Relaxed point defects in NaMg2GaTe4 (I-4)

Each is one defect in a periodic cell, named by the atoms that it adds and removes. Nearby atoms may have rearranged, and its site needn't be the most stable one. Unless it was free, the lattice is the bulk crystal's, which may come from another functional.

Te in place of one Na atom (Ga6Mg12Na5Te25, charge -1), loosely relaxed in r2SCAN+rVV10:
48
Lattice="3.203 -9.609 -6.5422 3.203 9.609 -6.5422 9.609 -3.203 6.5422" pbc="T T T"
Ga 6.283 -3.191 -9.867
Ga 5.955 3.406 -9.429
Te 7.729 -1.538 -8.383
Te 4.981 -4.933 -8.326
Te 4.599 1.583 -8.131
Mg 6.479 -6.709 -6.716
Na 9.486 -3.199 -6.695
Mg 12.898 -0.169 -6.562
Mg 6.281 -0.014 -6.574
Te 4.879 -8.893 -5.896
Te 14.519 -4.874 -4.972
Te 8.068 1.404 -4.978
Te 8.091 -5.128 -4.917
Te 4.752 -1.623 -4.886
Te 11.155 -1.555 -4.874
Te 4.805 5.07 -4.808
Te 4.999 -7.014 -3.816
Mg 6.514 3.237 -3.497
Mg 6.31 -9.594 -3.401
Mg 6.316 -3.434 -3.357
Mg 12.793 -3.307 -3.389
Ga 3.209 -0.1 -3.377
Ga 9.563 -0.083 -3.372
Ga 9.663 -6.55 -3.32
Mg 12.622 3.279 -3.278
Te 4.812 1.547 -2.065
Te 8.1 -1.73 -1.895
Te 8.269 -8.16 -1.774
Te 11.085 -4.917 -1.81
Te 1.613 -1.474 -1.79
Te 10.933 1.563 -1.81
Te 8.124 4.786 -1.799
Te 11.247 -11.53 -1.538
Te 4.393 -4.535 -1.521
Na 6.366 -6.422 -0.297
Mg 9.576 -3.292 -0.098
Na 6.44 0.002 -0.132
Na 12.746 -6.637 -0.044
Mg 9.578 3.22 0.01
Na 12.625 0.172 0.147
Mg 3.075 -2.801 0.177
Te 7.878 -4.684 1.639
Te 11.166 -1.856 1.682
Te 11.009 -8.118 1.832
Te 4.951 -1.645 1.847
Te 8.105 1.612 1.758
Ga 6.47 -3.191 3.328
Mg 9.588 -0.22 3.366

Te in place of one Na atom (Ga6Mg12Na5Te25, charge +2, atomic moments summing to 0.6 μB), relaxed in r2SCAN+rVV10:
48
Lattice="3.203 -9.609 -6.5422 3.203 9.609 -6.5422 9.609 -3.203 6.5422" pbc="T T T"
Te 6.686 -0.256 -12.637
Mg 9.716 -0.125 -9.764
Ga 6.478 -3.244 -9.737
Ga 6.23 3.288 -9.706
Te 4.94 -4.774 -8.271
Te 7.871 -1.606 -8.271
Te 4.905 1.549 -8.307
Mg 6.425 -6.446 -6.67
Na 3.222 3.24 -6.575
Na 9.42 -3.387 -6.461
Mg 12.826 -0.122 -6.489
Mg 6.398 -0.001 -6.518
Te 11.05 -1.487 -4.882
Te 4.76 -1.474 -4.823
Te 8.005 1.509 -4.848
Te 4.782 5.005 -4.819
Te 7.838 -5.114 -4.683
Te 14.297 -5.006 -4.699
Te 4.867 -7.767 -4.631
Ga 3.235 0.085 -3.38
Mg 12.694 3.177 -3.368
Ga 9.628 -6.42 -3.264
Mg 12.626 -3.073 -3.254
Ga 9.528 0.007 -3.329
Mg 6.407 3.232 -3.326
Mg 6.335 -3.188 -3.245
Te 1.795 -1.647 -1.898
Te 11.119 -11.291 -1.754
Te 8.294 -8.129 -1.777
Te 11.024 -4.794 -1.754
Te 8.101 -1.572 -1.787
Te 11.05 1.548 -1.811
Te 4.699 1.568 -1.794
Te 8.094 4.896 -1.79
Te 4.595 -4.821 -1.719
Mg 9.585 3.224 -0.21
Na 6.456 -6.493 -0.148
Na 12.754 -6.401 -0.018
Mg 9.564 -3.165 -0.038
Mg 3.223 -3.148 0.033
Na 6.555 0.158 0.03
Te 11.177 -8.168 1.723
Te 7.951 -4.674 1.661
Te 4.916 -1.684 1.671
Te 11.21 -1.717 1.69
Te 8.161 1.886 1.788
Ga 6.405 -3.238 3.198
Mg 9.667 -0.001 3.257

Te in place of one Mg atom (Ga6Mg11Na6Te25, charge +2), relaxed in r2SCAN+rVV10:
48
Lattice="3.203 -9.609 -6.5422 3.203 9.609 -6.5422 9.609 -3.203 6.5422" pbc="T T T"
Ga 6.288 -3.287 -9.904
Te 7.947 -1.683 -8.465
Te 4.875 1.717 -8.452
Te 4.933 -4.803 -8.285
Te 6.392 -0.021 -6.554
Mg 6.424 -6.373 -6.539
Na 9.637 -3.213 -6.53
Te 4.794 -7.854 -4.843
Te 8.051 -4.962 -4.795
Te 14.418 -4.954 -4.848
Te 11.224 -1.463 -4.795
Te 4.79 4.959 -4.808
Te 4.694 -1.534 -4.62
Te 8.101 1.507 -4.635
Ga 3.316 -6.31 -3.366
Mg 6.507 -9.476 -3.341
Ga 9.634 -6.41 -3.264
Mg 12.743 -3.317 -3.334
Ga 9.608 6.408 -3.26
Mg 6.527 -3.278 -3.205
Ga 9.694 -0.116 -3.174
Ga 3.11 0.124 -3.187
Mg 6.307 3.263 -3.192
Te 1.762 -1.633 -1.798
Te 11.046 1.633 -1.78
Te 8.145 4.803 -1.766
Te 11.07 -11.247 -1.747
Te 8.191 -7.982 -1.723
Te 4.678 -4.797 -1.738
Te 11.052 -4.813 -1.727
Te 8.159 -1.597 -1.692
Te 4.663 1.582 -1.696
Mg 9.639 -9.63 -0.021
Na 6.417 -6.411 -0.025
Na 12.774 -6.432 -0.015
Mg 3.21 -3.178 0.002
Mg 9.608 -3.229 0.036
Na 0.024 -0.032 -0.047
Na 12.77 0.048 0.001
Mg 9.559 3.187 -0.004
Na 6.396 -0.02 0.056
Te 7.957 -4.653 1.741
Te 11.209 -1.719 1.741
Te 11.195 -8.164 1.765
Te 4.785 -1.764 1.787
Te 7.994 1.747 1.761
Mg 9.58 -6.38 3.227
Mg 9.574 -0.003 3.275

Te in place of one Mg atom (Ga6Mg11Na6Te25, charge +1, atomic moments summing to 0.6 μB), loosely relaxed in r2SCAN+rVV10:
48
Lattice="3.203 -9.609 -6.5422 3.203 9.609 -6.5422 9.609 -3.203 6.5422" pbc="T T T"
Ga 6.28 -3.414 -10.14
Te 4.726 1.761 -9.118
Te 7.878 -1.529 -9.018
Te 4.919 -4.674 -8.312
Te 6.025 -0.092 -7.574
Na 9.386 -2.861 -6.738
Mg 6.504 -6.048 -6.488
Na 3.79 -2.602 -6.465
Mg 6.347 6.284 -6.478
Na 3.259 -9.539 -6.44
Na 9.245 2.744 -6.316
Te 14.343 -5.073 -5.042
Te 4.872 -7.594 -4.92
Te 11.111 -1.3 -4.905
Te 4.745 4.644 -4.895
Te 8.193 -4.736 -4.708
Te 7.695 1.074 -4.333
Te 5.192 -1.216 -4.162
Mg 12.546 -3.393 -3.68
Mg 6.638 -9.261 -3.514
Ga 3.31 -6.059 -3.501
Ga 9.689 -6.361 -3.24
Ga 9.579 6.341 -3.178
Mg 6.31 3.157 -3.052
Ga 9.655 -0.085 -3.048
Mg 6.637 -3.28 -2.885
Ga 3.229 0.037 -2.912
Te 11.039 -11.248 -1.695
Te 8.157 -7.842 -1.688
Te 11.211 -4.847 -1.723
Te 11.174 1.537 -1.677
Te 4.701 -4.905 -1.621
Te 1.709 -1.671 -1.622
Te 8.039 4.842 -1.63
Te 8.408 -1.705 -1.401
Te 4.622 1.663 -1.395
Na 12.817 -0.441 -0.119
Mg 9.461 3.027 -0.076
Mg 9.689 -9.473 -0.007
Na 6.362 -0.207 0.056
Mg 9.729 -3.465 0.235
Te 11.375 -7.778 1.53
Te 7.797 -4.819 1.753
Te 7.919 1.642 1.788
Te 4.707 -1.866 1.858
Te 11.267 -1.891 1.951
Mg 9.59 -6.387 3.263
Mg 9.602 -0.037 3.331

Na in place of one Te atom (Ga6Mg12Na7Te23, charge +1), relaxed in r2SCAN+rVV10:
48
Lattice="3.203 -9.609 -6.5422 3.203 9.609 -6.5422 9.609 -3.203 6.5422" pbc="T T T"
Ga 6.373 -3.1 -9.908
Te 4.703 -4.604 -8.484
Mg 10.578 -1.482 -8.461
Te 4.853 1.505 -8.425
Te 7.801 -1.784 -8.088
Mg 6.633 -5.948 -7.183
Mg 6.238 0.032 -6.569
Na 3.407 -8.951 -6.206
Na 9.27 -3.575 -5.964
Te 14.551 -4.772 -4.98
Te 11.09 -1.416 -5.035
Te 7.946 1.556 -4.925
Te 4.696 -1.455 -4.779
Te 4.736 5.018 -4.841
Te 7.427 -5.474 -4.602
Na 6.008 -8.303 -3.807
Ga 3.408 -6.73 -3.627
Mg 12.759 -3.214 -3.427
Ga 9.509 0.082 -3.428
Mg 6.441 3.341 -3.365
Ga 9.531 -6.631 -3.331
Ga 3.103 0.039 -3.329
Mg 6.149 -3.251 -3.187
Te 10.903 -4.826 -2.004
Te 8.119 -1.628 -1.943
Te 4.694 1.645 -1.888
Te 11.122 -11.132 -1.765
Te 10.931 1.656 -1.831
Te 8.127 -8.183 -1.675
Te 4.466 -4.861 -1.723
Te 8.1 5.115 -1.74
Te 1.675 -1.323 -1.57
Na 12.847 0.058 -0.19
Na 6.434 -6.296 -0.091
Mg 9.603 -3.165 -0.135
Na 6.361 -0.065 -0.136
Mg 9.617 3.37 -0.068
Na 12.585 -6.28 -0.023
Mg 3.191 -3.125 -0.005
Mg 9.766 -9.475 0.125
Te 7.947 1.788 1.542
Te 11.218 -1.695 1.61
Te 8.103 -4.661 1.726
Te 4.799 -1.665 1.841
Te 11.238 -8.074 1.887
Mg 9.551 0.017 3.066
Ga 6.57 -3.146 3.153
Mg 9.671 -6.33 3.408

Na in place of one Te atom (Ga6Mg12Na7Te23, charge -1), loosely relaxed in r2SCAN+rVV10:
48
Lattice="3.203 -9.609 -6.5422 3.203 9.609 -6.5422 9.609 -3.203 6.5422" pbc="T T T"
Ga 6.23 -2.889 -9.842
Mg 10.916 -1.269 -8.737
Te 8.12 -1.175 -8.493
Te 4.87 1.556 -8.385
Te 4.852 -4.827 -8.257
Mg 6.106 -6.588 -6.687
Na 9.008 -3.299 -6.562
Mg 6.388 0.049 -6.633
Na 9.525 3.198 -6.579
Mg 6.367 6.33 -6.585
Na 3.435 -8.853 -6.39
Mg 12.799 0.099 -6.371
Te 14.417 -4.53 -5.211
Te 10.981 -1.49 -4.973
Te 4.783 -1.486 -4.842
Te 7.892 1.519 -4.774
Te 4.682 5.066 -4.827
Te 7.73 -5.276 -4.732
Ga 3.363 -6.719 -3.686
Na 5.851 -8.237 -3.587
Mg 12.795 -3.127 -3.472
Mg 6.238 3.322 -3.375
Ga 9.672 -6.43 -3.289
Ga 3.195 -0.04 -3.284
Ga 9.505 0.023 -3.343
Mg 6.265 -3.298 -3.236
Mg 12.845 3.192 -3.076
Te 11.096 -4.731 -1.882
Te 10.859 -11.182 -1.826
Te 4.53 -4.907 -1.82
Te 8.108 -1.661 -1.827
Te 4.643 1.6 -1.789
Te 7.991 5.004 -1.844
Te 8.216 -8.006 -1.732
Te 10.921 1.604 -1.736
Te 1.691 -1.432 -1.599
Mg 9.645 -3.189 -0.056
Na 6.503 0.09 -0.06
Mg 9.56 3.44 -0.092
Na 12.668 -6.435 -0.016
Na 12.823 0 -0.048
Te 4.932 -1.806 1.608
Te 8.13 -4.803 1.704
Te 8.102 1.841 1.696
Te 11.193 -1.75 1.758
Te 11.153 -8.117 1.866
Ga 6.478 -3.348 3.061
Mg 9.586 -0.002 3.313

Mg in place of one Te atom (Ga6Mg13Na6Te23, charge +2), relaxed in r2SCAN+rVV10:
48
Lattice="3.203 -9.609 -6.5422 3.203 9.609 -6.5422 9.609 -3.203 6.5422" pbc="T T T"
Ga 6.359 2.728 -10.064
Ga 6.323 -3.11 -10.011
Mg 10.232 -1.129 -9.227
Te 4.734 -4.615 -8.511
Te 7.74 -1.698 -8.266
Te 4.761 1.48 -8.328
Mg 6.672 -5.992 -7.288
Mg 6.273 0.007 -6.556
Mg 12.745 -0.015 -6.427
Na 9.327 -3.39 -6.321
Na 3.585 -9.067 -6.193
Te 14.518 -4.743 -5.019
Te 11.05 -1.517 -4.861
Te 8.005 1.449 -4.914
Te 4.788 5.023 -4.852
Te 4.669 -1.507 -4.85
Te 7.577 -5.288 -4.741
Ga 9.587 -6.568 -3.367
Mg 12.717 -3.295 -3.382
Ga 3.1 -0.028 -3.357
Mg 6.486 3.266 -3.42
Mg 5.793 -6.886 -3.251
Ga 9.529 0.001 -3.322
Mg 6.193 -3.141 -3.202
Mg 12.94 3.1 -3.046
Te 4.702 1.599 -1.97
Te 7.953 -8.145 -1.878
Te 10.894 -4.884 -1.886
Te 8.093 -1.638 -1.827
Te 8.082 4.995 -1.784
Te 11.1 -11.158 -1.665
Te 4.539 -4.878 -1.745
Te 10.941 1.58 -1.749
Te 1.752 -1.445 -1.581
Na 6.418 0.106 -0.156
Mg 9.566 -3.206 -0.052
Na 12.807 0.05 -0.054
Mg 9.603 3.36 -0.097
Na 12.589 -6.436 -0.003
Mg 3.263 -3.142 0.038
Na 6.468 -6.243 0.128
Te 5.154 -1.863 1.632
Te 8.011 1.794 1.612
Te 11.189 -1.732 1.66
Te 11.188 -8.261 1.83
Te 8.257 -4.761 1.875
Mg 9.531 -0.045 3.149
Ga 6.656 -3.289 3.291

Mg in place of one Te atom (Ga6Mg13Na6Te23, charge +3, atomic moments summing to 0.4 μB), relaxed in r2SCAN+rVV10:
48
Lattice="3.203 -9.609 -6.5422 3.203 9.609 -6.5422 9.609 -3.203 6.5422" pbc="T T T"
Ga 6.313 -3.113 -9.961
Ga 6.171 3.121 -9.742
Mg 10.371 -1.565 -8.978
Te 4.688 -4.635 -8.545
Te 4.826 1.418 -8.332
Te 7.759 -1.806 -8.166
Mg 6.623 -6.011 -7.323
Mg 6.388 -0.012 -6.504
Na 3.514 -9.216 -6.434
Mg 12.795 -0.027 -6.434
Na 9.296 -3.495 -6.117
Te 14.527 -4.73 -4.981
Te 4.692 -1.489 -4.889
Te 11.058 -1.475 -4.877
Te 8.011 1.518 -4.877
Te 4.756 5.04 -4.848
Te 7.438 -5.424 -4.712
Ga 9.532 -6.654 -3.373
Mg 12.669 -3.306 -3.422
Ga 3.131 0.011 -3.414
Mg 6.471 3.339 -3.401
Mg 6.181 -3.166 -3.274
Ga 9.512 0.027 -3.322
Mg 5.782 -6.985 -3.077
Mg 12.873 3.167 -3.023
Te 4.712 1.614 -1.998
Te 7.953 -8.3 -1.898
Te 10.835 -4.905 -1.945
Te 8.074 -1.665 -1.89
Te 8.096 5.135 -1.796
Te 11.129 -11.1 -1.741
Te 1.831 -1.491 -1.666
Te 10.907 1.616 -1.734
Te 4.578 -4.893 -1.632
Na 6.432 0.093 -0.222
Na 12.617 -6.351 -0.075
Mg 9.585 -3.184 -0.109
Na 12.844 0.077 -0.116
Mg 9.597 3.435 -0.077
Mg 3.237 -3.072 0.129
Na 6.636 -6.385 0.15
Te 7.975 1.823 1.538
Te 5.128 -1.768 1.643
Te 11.226 -1.715 1.585
Te 11.184 -8.139 1.806
Te 8.277 -4.708 1.837
Mg 9.539 -0.01 3.031
Ga 6.687 -3.215 3.197

Ga in place of one Te atom (Ga7Mg12Na6Te23, charge +1), relaxed in r2SCAN+rVV10:
48
Lattice="3.203 -9.609 -6.5422 3.203 9.609 -6.5422 9.609 -3.203 6.5422" pbc="T T T"
Ga 6.344 -3.206 -9.93
Mg 9.735 -0.311 -9.559
Te 5.246 1.45 -8.615
Te 4.683 -4.675 -8.457
Te 7.881 -1.959 -8.159
Mg 6.724 -5.927 -7.266
Na 3.484 2.963 -6.79
Mg 6.439 -0.081 -6.627
Mg 12.849 -0.022 -6.435
Mg 6.351 6.529 -6.444
Na 3.494 -9.181 -6.125
Na 9.49 -3.612 -6.129
Te 14.516 -4.898 -4.975
Te 4.694 -1.429 -4.88
Te 8.064 1.411 -4.903
Te 4.727 4.916 -4.874
Te 11.137 -1.51 -4.847
Te 7.386 -5.462 -4.597
Ga 5.506 -7.542 -4.029
Ga 3.401 -6.236 -3.52
Mg 12.864 -3.218 -3.398
Ga 3.105 0.033 -3.365
Mg 6.506 3.23 -3.437
Ga 9.55 -6.587 -3.251
Ga 9.609 -0.003 -3.301
Mg 6.196 -3.098 -3.22
Mg 12.83 3.249 -3.067
Ga 9.677 6.354 -3.129
Te 10.89 -4.731 -1.978
Te 4.714 1.615 -1.94
Te 8.077 -1.579 -1.815
Te 11.099 1.469 -1.695
Te 8.113 4.775 -1.691
Te 11.142 -11.236 -1.621
Te 8.124 -8.04 -1.591
Te 4.561 -4.681 -1.643
Te 1.712 -1.367 -1.605
Na 12.559 -6.28 -0.075
Na 6.256 -0.024 -0.053
Na 6.402 -6.24 0.048
Mg 9.519 -3.192 -0.033
Mg 9.645 3.143 -0.039
Te 11.215 -1.688 1.606
Te 7.913 1.72 1.662
Te 11.141 -8.045 1.807
Te 8.071 -4.657 1.877
Te 4.913 -1.812 1.86
Mg 9.499 -0.09 3.156

Ga in place of one Te atom (Ga7Mg12Na6Te23, charge +3), relaxed in r2SCAN+rVV10:
48
Lattice="3.203 -9.609 -6.5422 3.203 9.609 -6.5422 9.609 -3.203 6.5422" pbc="T T T"
Ga 6.333 -3.18 -10.004
Ga 5.864 3.508 -9.488
Mg 10.1 -0.942 -9.271
Te 4.771 -4.713 -8.527
Te 5.024 1.365 -8.472
Te 7.783 -1.881 -8.178
Mg 6.75 -6 -7.262
Na 3.326 3.026 -6.629
Mg 12.735 -0.056 -6.454
Mg 6.508 -0.025 -6.498
Na 3.557 -9.194 -6.343
Na 9.437 -3.519 -6.219
Te 14.548 -4.787 -4.998
Te 4.68 -1.414 -4.939
Te 4.771 4.959 -4.893
Te 11.072 -1.5 -4.83
Te 8.084 1.487 -4.842
Te 7.522 -5.338 -4.668
Ga 5.633 -7.247 -3.459
Mg 12.694 -3.331 -3.454
Ga 9.596 -6.544 -3.354
Mg 6.232 -3.075 -3.374
Ga 3.107 0.019 -3.386
Mg 6.481 3.272 -3.395
Ga 9.562 0 -3.255
Mg 12.76 3.25 -3.041
Te 4.723 1.568 -1.964
Te 10.913 -4.866 -1.87
Te 8.011 -8.106 -1.833
Te 4.598 -4.852 -1.768
Te 8.068 -1.66 -1.846
Te 11.09 -11.16 -1.674
Te 1.785 -1.489 -1.666
Te 11.045 1.492 -1.671
Te 8.104 4.92 -1.747
Na 12.732 -6.393 -0.11
Mg 9.545 -3.205 -0.054
Na 6.436 0.088 -0.138
Mg 9.658 3.305 -0.09
Na 6.513 -6.328 0.075
Mg 3.212 -3.106 0.082
Te 11.162 -1.73 1.647
Te 8 1.814 1.616
Te 11.1 -8.037 1.744
Te 5.068 -1.802 1.663
Te 8.119 -4.679 1.842
Mg 9.496 -0.042 3.122
Ga 6.54 -3.246 3.32

Ga in place of one Te atom (Ga7Mg12Na6Te23, charge +2, atomic moments summing to 0.5 μB), loosely relaxed in r2SCAN+rVV10:
48
Lattice="3.203 -9.609 -6.5422 3.203 9.609 -6.5422 9.609 -3.203 6.5422" pbc="T T T"
Ga 6.371 -3.158 -9.971
Ga 6.185 3.22 -9.934
Mg 9.941 -0.53 -9.375
Te 4.766 -4.7 -8.518
Te 4.933 1.498 -8.406
Te 7.821 -1.821 -8.184
Mg 6.707 -6.027 -7.239
Mg 6.398 -0.02 -6.576
Na 3.26 3.164 -6.613
Mg 12.851 -0.062 -6.475
Mg 6.414 6.426 -6.51
Na 9.463 -3.54 -6.194
Na 3.638 -9.12 -6.138
Te 14.557 -4.815 -4.982
Te 11.132 -1.492 -4.857
Te 4.688 -1.438 -4.885
Te 8.043 1.438 -4.892
Te 4.792 4.948 -4.844
Te 7.484 -5.37 -4.661
Ga 5.488 -7.258 -3.626
Mg 12.777 -3.265 -3.414
Ga 3.104 -0.001 -3.357
Mg 6.5 3.221 -3.388
Ga 9.594 -6.569 -3.302
Mg 6.218 -3.118 -3.292
Ga 9.582 -0.004 -3.316
Ga 9.719 6.346 -3.169
Mg 12.797 3.263 -3.094
Te 10.927 -4.81 -1.924
Te 8.09 -1.634 -1.854
Te 4.723 1.55 -1.925
Te 4.599 -4.893 -1.799
Te 8.142 -8.032 -1.656
Te 11.032 1.534 -1.746
Te 8.117 4.839 -1.717
Te 11.179 -11.253 -1.645
Te 1.756 -1.461 -1.613
Na 12.688 -6.352 -0.114
Mg 9.546 -3.21 -0.071
Na 6.36 -0.034 -0.074
Mg 9.656 3.245 -0.053
Na 6.431 -6.291 0.059
Te 11.186 -1.746 1.639
Te 7.956 1.758 1.623
Te 11.109 -8.019 1.731
Te 8.079 -4.661 1.82
Te 4.951 -1.83 1.765
Mg 9.506 -0.073 3.132

Ga in place of one Mg atom (Ga7Mg11Na6Te24, charge -1), relaxed in r2SCAN+rVV10:
48
Lattice="3.203 -9.609 -6.5422 3.203 9.609 -6.5422 9.609 -3.203 6.5422" pbc="T T T"
Ga 6.234 -2.967 -9.866
Mg 9.616 -0.003 -9.79
Ga 6.386 3.196 -9.736
Te 4.9 -4.749 -8.345
Te 7.808 -1.525 -8.26
Te 4.955 1.625 -8.167
Na 9.589 -3.266 -6.653
Mg 6.372 -6.349 -6.586
Na 3.227 -9.553 -6.508
Mg 12.86 -0.081 -6.542
Na 9.535 3.133 -6.52
Na 3.224 -3.27 -6.44
Mg 6.484 0.05 -6.418
Na 3.298 3.303 -6.385
Te 14.224 -4.781 -4.859
Te 8.01 -4.952 -4.782
Te 11.359 -1.695 -4.846
Te 4.815 -7.806 -4.74
Te 4.8 -1.434 -4.747
Te 4.692 5.229 -4.693
Te 8.217 1.273 -4.649
Ga 6.354 3.166 -3.744
Ga 9.607 -6.431 -3.273
Ga 9.827 -0.212 -3.302
Ga 3.193 0.05 -3.254
Ga 9.571 6.378 -3.296
Mg 6.415 -3.208 -3.237
Mg 12.775 3.171 -3.212
Mg 12.82 -3.222 -3.107
Te 8.061 4.719 -1.927
Te 11.092 -11.24 -1.813
Te 1.729 -1.558 -1.756
Te 4.653 1.708 -1.828
Te 8.177 -8.023 -1.712
Te 11.075 -4.911 -1.684
Te 4.629 -4.774 -1.699
Te 8.241 -1.697 -1.735
Te 11.11 1.523 -1.686
Na 6.44 0.039 -0.183
Mg 9.552 3.23 -0.1
Mg 9.606 -3.298 0.04
Mg 3.166 -3.126 0.04
Te 11.213 -1.761 1.708
Te 4.87 -1.673 1.712
Te 7.969 1.76 1.692
Te 11.178 -8.201 1.811
Te 7.972 -4.721 1.761
Mg 9.601 0.021 3.208

Mg in place of one Na atom (Ga16Mg33Na15Te64, charge +1), relaxed in r2SCAN+rVV10:
128
Lattice="12.812 12.812 0 -12.812 12.812 0 0 12.812 13.0843" pbc="T T T"
Na -0.015 6.445 0
Mg -9.578 9.611 0.034
Mg -3.201 9.624 0.003
Mg -3.194 16.024 0
Mg 3.203 16.012 0.003
Mg 9.597 16.02 0.029
Na -6.404 19.228 0.023
Te -1.519 23.947 1.649
Te -1.608 4.679 1.74
Te -4.811 8.157 1.742
Te -7.96 11.071 1.74
Te 4.811 11.067 1.746
Te -11.287 14.508 1.651
Te 7.971 14.569 1.74
Te 4.814 17.476 1.745
Te 1.613 20.959 1.738
Te 1.592 8.168 1.753
Te -1.587 11.069 1.754
Te -4.799 14.574 1.753
Te 1.59 14.564 1.751
Te -8.03 17.451 1.755
Te -1.583 17.47 1.755
Te -4.783 20.999 1.76
Mg -9.576 12.805 3.238
Mg 9.575 12.832 3.239
Ga 0.072 22.442 3.249
Mg 3.189 6.413 3.267
Ga -6.384 9.605 3.281
Ga 0 9.616 3.275
Ga 6.395 9.615 3.267
Mg -3.194 12.819 3.273
Mg 3.197 12.816 3.269
Ga -6.401 16.015 3.264
Ga 0.005 16.014 3.275
Ga 6.387 16.026 3.28
Ga 12.742 16.004 3.253
Mg -3.189 19.222 3.266
Mg 3.219 19.21 3.286
Mg 9.594 19.238 3.287
Te -1.436 20.887 4.746
Te -1.44 8.011 4.796
Te -4.942 11.211 4.798
Te 1.458 11.203 4.797
Te -7.862 14.424 4.781
Te -1.451 14.428 4.8
Te 4.946 14.422 4.797
Te -11.377 17.563 4.75
Te -4.957 17.618 4.782
Te 1.444 17.622 4.795
Te 7.853 17.609 4.792
Te -7.865 20.831 4.789
Te 4.958 20.838 4.795
Te -4.952 24.022 4.778
Te 1.475 24.052 4.772
Te -1.476 27.207 4.773
Na -3.187 9.61 6.539
Mg -6.387 12.825 6.549
Mg 0.006 12.816 6.533
Na -9.611 16.021 6.535
Na -3.209 16.026 6.536
Na 3.194 16.025 6.539
Na 9.603 16.019 6.536
Mg -12.803 19.208 6.538
Mg -6.407 19.223 6.538
Mg -0.003 19.245 6.528
Mg 6.409 19.226 6.545
Na -3.203 22.426 6.532
Na 3.214 22.438 6.543
Mg 6.391 12.811 6.551
Na -9.604 22.429 6.553
Mg 0 25.631 6.552
Te -1.571 11.342 8.312
Te -4.738 14.253 8.33
Te 1.586 14.285 8.312
Te -8.011 17.767 8.29
Te -1.604 17.767 8.29
Te 4.79 17.774 8.288
Te -11.203 20.68 8.308
Te -4.795 20.674 8.288
Te 1.608 20.689 8.284
Te 8.026 20.675 8.292
Te -8.06 24.19 8.337
Te -1.613 24.177 8.283
Te 4.81 24.188 8.29
Te -4.804 27.077 8.288
Te 1.612 27.084 8.287
Te -1.605 30.574 8.288
Ga 3.192 12.878 9.837
Mg 6.417 16.037 9.799
Mg 0.015 16.052 9.832
Ga -3.193 19.229 9.808
Ga 3.211 19.244 9.8
Ga 9.602 19.202 9.805
Mg -6.398 22.433 9.812
Mg 0.001 22.438 9.808
Mg 6.396 22.414 9.801
Ga -3.201 25.632 9.808
Ga 3.201 25.625 9.807
Ga 9.628 25.558 9.83
Mg -0.001 28.825 9.814
Mg 6.407 28.819 9.809
Ga 3.203 32.023 9.814
Mg -0.012 35.207 9.851
Te -4.624 17.596 11.315
Te 1.74 17.667 11.336
Te -8.171 20.838 11.325
Te -1.758 20.832 11.323
Te 4.658 20.817 11.339
Te -4.65 24.036 11.325
Te 1.749 24.04 11.33
Te 8.144 24.024 11.347
Te -8.145 27.241 11.347
Te -1.753 27.22 11.332
Te 4.648 27.226 11.321
Te -4.661 30.442 11.341
Te 1.758 30.431 11.33
Te -1.751 33.598 11.345
Te -1.683 14.343 11.428
Te -11.12 24.102 11.439
Mg 3.192 16.046 13.047
Mg 0.005 12.823 13.081
Na -6.394 19.209 13.06
Mg 3.197 22.43 13.082
Mg 9.612 22.412 13.055
Na -6.371 25.642 13.075
Na -0.002 25.63 13.078
Na 6.382 25.636 13.07
Na 0.015 32.012 13.078
